Relaxed point defects in Cu2InGaTe2Se2 (C2)

Each is one defect in a periodic cell, named by the atoms that it adds and removes. Nearby atoms may have rearranged, and its site needn't be the most stable one. Unless it was free, the lattice is the bulk crystal's, which may come from another functional.

One interstitial O atom (Cu12Ga6In6OSe12Te12, charge -2), loosely relaxed in r2SCAN+rVV10:
49
Lattice="4.1806 -5.8718 8.353 4.1806 5.8718 8.353 -8.3229 0 8.346" pbc="T T T"
In -0.023 -0.012 4.186
Ga 2.079 -2.804 6.226
Cu 2.012 3.172 6.173
Se 0.04 -1.417 6.41
Te 2.377 -4.33 8.345
Cu -7.96 -0.139 8.303
In -4.386 -0.094 8.31
In 4.112 -0.023 8.328
Te 1.904 1.673 8.259
Cu -0.05 0.016 8.359
Te -2.036 1.601 8.403
Cu 2.127 -2.747 10.341
Se 0.087 -1.421 10.299
Ga -1.998 -2.73 10.435
Ga 2.019 3.132 10.438
Se 4.049 4.454 10.354
Cu -2.105 3.082 10.485
Se -0.053 4.445 10.497
Se -3.985 -1.368 10.621
Se 4.15 -1.393 10.582
Te 6.098 1.806 12.3
Te 1.964 -4.212 12.439
Cu -4.048 0.081 12.523
In -0.081 0.095 12.472
Cu 4.242 0.057 12.503
Te -6.092 1.616 12.502
Te 2.24 1.626 12.548
Te -1.898 -4.243 12.566
Te -2.21 1.811 12.68
Se -4.22 -1.391 14.436
Se 0.17 4.483 14.384
Cu -2.09 -2.56 14.483
Se 4.158 -1.387 14.458
Ga 2.096 -2.767 14.613
Se 0.062 -1.399 14.647
Cu 2.173 3.162 14.585
Se -4.286 4.5 14.592
Ga -2.015 3.485 15.065
Te -2.192 -3.973 16.584
Te 1.949 1.648 16.638
Cu 0.086 -0.12 16.664
In 4.229 0.052 16.673
Te -1.903 1.424 16.745
O -2.007 4.556 16.662
Cu -2.004 3.382 18.435
Se 0.059 -1.42 18.681
Ga -2.068 -2.665 18.775
Cu 4.225 -0.02 20.791
In -0.04 0.098 20.812

One interstitial O atom (Cu12Ga6In6OSe12Te12), loosely relaxed in r2SCAN+rVV10:
49
Lattice="4.1806 -5.8718 8.353 4.1806 5.8718 8.353 -8.3229 0 8.346" pbc="T T T"
In 0.022 -0.005 4.164
Cu 2.135 3.205 6.21
Ga 2.136 -2.767 6.361
Se 0.068 -1.42 6.387
In -4.196 -0.099 8.244
Te 1.926 1.659 8.231
Cu 0.009 -0.029 8.35
Te -1.953 1.573 8.419
Te 2.26 -4.268 8.48
Se 0.032 -1.429 10.31
Se 4.233 4.419 10.312
Ga -2.078 -2.747 10.357
Cu 2.182 -2.591 10.4
Ga 2.132 3.118 10.382
Se -4.173 -1.452 10.511
Se 4.282 -1.366 10.493
Cu -1.973 3.072 10.484
Se 0.042 4.438 10.481
Cu 0.094 -5.739 12.272
Te 2.038 -4.141 12.41
Te -1.899 -4.206 12.503
Cu -4.196 -0.084 12.465
Cu 4.133 -0.103 12.533
In 0.052 -0.005 12.531
Te -2.217 1.575 12.544
Te 2.277 1.636 12.529
Te -6.063 1.63 12.553
Te 6.085 1.565 12.655
Se 0.208 4.654 14.233
Se -4.116 -1.462 14.441
Ga -1.86 3.358 14.387
Se 4.195 -1.449 14.505
Cu 2.161 3.238 14.519
Ga 2.13 -2.802 14.642
Cu -2.013 -2.705 14.57
Se 0.077 -1.445 14.74
Se -4.057 4.434 14.712
O -1.232 2.813 16.023
Te 1.877 1.674 16.542
Te -2.201 -4.248 16.593
In -4.164 0.044 16.577
In 4.134 0.063 16.659
Cu -4.129 5.817 16.684
Cu 0.099 -0.182 16.785
Te -1.814 1.377 17.209
Ga -2.007 -2.782 18.747
Se 0.135 -1.539 18.758
Cu -2.076 3.133 19.031
In 0.048 0.018 20.877

One interstitial O atom (Cu12Ga6In6OSe12Te12, charge -1, atomic moments summing to 0.8 μB), loosely relaxed in r2SCAN+rVV10:
49
Lattice="4.1806 -5.8718 8.353 4.1806 5.8718 8.353 -8.3229 0 8.346" pbc="T T T"
In -0.025 0.002 4.212
Ga 2.109 -2.783 6.203
Cu 1.995 3.174 6.192
Se 0.053 -1.425 6.416
Cu -7.956 -0.111 8.248
Te 2.385 -4.337 8.332
In -4.394 -0.083 8.327
In 4.105 0.008 8.346
Te 1.898 1.685 8.272
Cu -0.046 0.011 8.362
Te -2.034 1.589 8.401
Cu 2.126 -2.756 10.338
Se 0.072 -1.429 10.295
Ga -2.002 -2.747 10.423
Se 4.043 4.473 10.37
Cu -2.106 3.063 10.484
Ga 2.016 3.137 10.455
Se -0.061 4.436 10.515
Se -3.993 -1.363 10.623
Se 4.143 -1.393 10.577
Te 6.097 1.808 12.279
Te 1.951 -4.221 12.439
Cu -4.058 0.084 12.526
In -0.074 0.094 12.463
Cu 4.231 0.058 12.491
Te -6.091 1.62 12.519
Cu 0.034 5.841 12.454
Te -1.895 -4.237 12.566
Te 2.237 1.635 12.56
Te -2.212 1.8 12.681
Se 4.152 -1.384 14.449
Se 0.136 4.487 14.418
Cu -2.07 -2.539 14.468
Se -4.198 -1.371 14.454
Ga 2.098 -2.777 14.613
Se 0.072 -1.398 14.641
Cu 2.162 3.185 14.586
Se -4.289 4.494 14.563
Ga -2.039 3.475 15.071
Te -2.183 -3.962 16.565
Te 1.984 1.644 16.622
Cu 0.142 -0.13 16.663
In 4.235 0.014 16.68
Te -1.86 1.414 16.734
O -2.087 4.557 16.712
Cu -1.969 3.372 18.416
Se 0.051 -1.447 18.668
Ga -2.086 -2.678 18.792
In -0.019 0.103 20.771
